Relaxed point defects in Na2ZnCu2MgTe4 (Pm)

Each is one defect in a periodic cell, named by the atoms that it adds and removes. Nearby atoms may have rearranged, and its site needn't be the most stable one. Unless it was free, the lattice is the bulk crystal's, which may come from another functional.

One interstitial H atom (Cu10HMg5Na10Te20Zn5, charge +1), loosely relaxed in r2SCAN:
51
Lattice="-7.7333 0 7.8354 7.456 4.3692 7.559 -7.5946 8.7385 0.1382" pbc="T T T"
Te -1.263 2.203 1.886
Te -5.215 4.245 2.146
Te -5.191 8.896 2.25
H -5.544 7.144 2.46
Mg -2.568 4.377 2.927
Mg -10.157 8.752 3.044
Cu 0.986 2.333 3.167
Cu -6.636 6.032 3.308
Cu -1.345 2.209 4.615
Zn 2.381 4.456 4.699
Cu -1.412 6.597 4.713
Cu -8.923 6.547 4.779
Zn -5.163 4.41 4.922
Zn -5.165 8.9 5.068
Te 1.101 6.644 5.585
Te 1.082 2.303 5.746
Te -2.589 4.394 5.675
Te -6.457 2.259 5.836
Te -6.451 6.66 5.823
Te -10.187 8.755 5.785
Te -2.591 8.778 5.759
Na -3.773 2.176 7.646
Na 3.581 6.541 7.568
Na -0.149 4.478 7.697
Na -0.105 8.743 7.661
Na -7.754 4.447 7.801
Na -11.496 6.494 7.818
Na -3.898 6.49 7.771
Na -7.807 8.782 7.84
Na -3.985 10.921 7.778
Te -1.368 10.938 9.59
Te 2.256 4.297 9.681
Te -1.33 6.54 9.673
Te -5.325 4.208 9.798
Te -8.956 6.555 9.804
Te -5.328 8.631 9.759
Te -8.881 10.934 9.849
Mg -2.695 8.727 10.595
Mg -2.681 4.358 10.653
Cu -6.427 6.396 10.764
Cu 1.094 6.376 10.772
Mg -10.192 8.764 10.844
Cu -6.375 10.776 10.84
Zn 2.267 4.439 12.404
Cu -1.487 6.568 12.397
Zn -5.345 8.825 12.485
Cu -9.131 10.98 12.593
Te -2.753 8.762 13.344
Te -2.786 4.409 13.402
Te -6.605 11.006 13.491
Na -0.292 4.43 15.314

One interstitial H atom (Cu10HMg5Na10Te20Zn5, charge -1), loosely relaxed in r2SCAN:
51
Lattice="-7.7333 0 7.8354 7.456 4.3692 7.559 -7.5946 8.7385 0.1382" pbc="T T T"
Na -0.021 0.032 0.038
Te -1.228 2.207 1.968
Te -5.153 8.65 2.1
Te -5.246 4.378 2.169
Mg -2.561 4.387 2.909
Mg -10.155 8.749 3.01
Cu -6.386 6.573 3.216
Cu 2.739 2.176 3.335
Cu -1.444 2.174 4.632
Zn 2.37 4.452 4.656
Cu -1.396 6.507 4.709
Cu -9 6.567 4.806
Zn -5.231 8.618 4.841
Zn -5.217 4.333 4.87
Cu -1.947 10.924 5.239
Te 1.099 2.168 5.488
Te 1.084 6.608 5.627
Te -2.646 4.33 5.671
Te -6.51 2.191 5.828
Te -6.525 6.482 5.837
Te -10.322 8.716 5.761
Te -2.722 8.518 5.867
Na -0.121 4.406 7.557
Na -3.917 2.135 7.732
Na 3.59 6.647 7.737
Na -7.747 8.668 7.699
Na -4.061 10.88 7.748
Na -0.206 8.611 7.771
Na -7.846 4.379 7.897
Na -3.871 6.404 7.874
Na -11.636 6.583 7.891
Te -8.773 10.89 9.44
Te 2.259 4.342 9.618
Te -1.359 10.874 9.665
Te -5.3 4.354 9.753
Te -5.293 8.647 9.786
Te -1.343 6.388 9.85
Te -9.003 6.653 9.87
Cu 1.176 6.473 10.734
Mg -2.665 8.649 10.653
Cu -6.424 10.845 10.729
Mg -2.662 3.968 10.778
Cu -6.523 6.457 10.803
Mg -10.242 9.063 10.894
H -10.967 10.902 11.7
Zn 2.13 4.345 12.326
Cu -1.577 6.651 12.545
Zn -5.443 8.838 12.478
Te -2.868 8.823 13.404
Te -6.884 10.945 13.36
Te -2.88 4.565 13.588

One interstitial H atom (Cu10HMg5Na10Te20Zn5, atomic moments summing to 0.7 μB), loosely relaxed in r2SCAN:
51
Lattice="-7.7333 0 7.8354 7.456 4.3692 7.559 -7.5946 8.7385 0.1382" pbc="T T T"
Na -0.047 0.036 0.036
Te -1.213 2.173 2.004
Te -5.176 8.668 2.113
Te -5.213 4.406 2.162
Mg -2.55 4.344 2.939
Mg -10.156 8.739 3.064
Cu 2.575 2.186 3.336
Cu -6.33 6.572 3.251
Cu -1.453 2.162 4.691
Zn 2.356 4.44 4.707
Cu -1.394 6.489 4.718
Zn -5.234 4.343 4.869
Cu -9.049 6.556 4.863
Zn -5.247 8.598 4.878
Te 1.081 2.153 5.559
Te -2.655 4.333 5.71
Te 1.082 6.576 5.683
Te -6.529 2.177 5.797
Te -2.674 8.582 5.753
Te -10.32 8.711 5.83
Te -6.553 6.481 5.861
Na -0.146 4.339 7.642
Na 3.624 6.608 7.737
Na -0.174 8.709 7.738
Na -3.995 10.886 7.722
Na -3.946 2.172 7.754
Na -3.895 6.469 7.815
Na -7.765 8.713 7.777
Na -7.858 4.286 7.852
Na -11.588 6.559 7.902
Te 2.262 4.34 9.634
Te -1.288 6.512 9.746
Te -1.329 10.9 9.703
Te -5.321 4.388 9.772
Te -8.911 6.542 9.844
Te -5.299 8.663 9.774
Te -8.83 10.891 9.76
Mg -2.672 8.706 10.642
Mg -2.691 4.303 10.654
Cu 1.23 6.517 10.712
Mg -10.276 8.744 10.786
Cu -6.34 10.853 10.791
Cu -6.439 6.507 10.895
H -11.157 10.922 11.78
Zn 2.146 4.341 12.35
Cu -1.591 6.63 12.465
Zn -5.455 8.781 12.48
Cu -9.637 10.919 12.488
Te -2.885 8.776 13.396
Te -6.865 10.925 13.39
Te -2.819 4.497 13.465
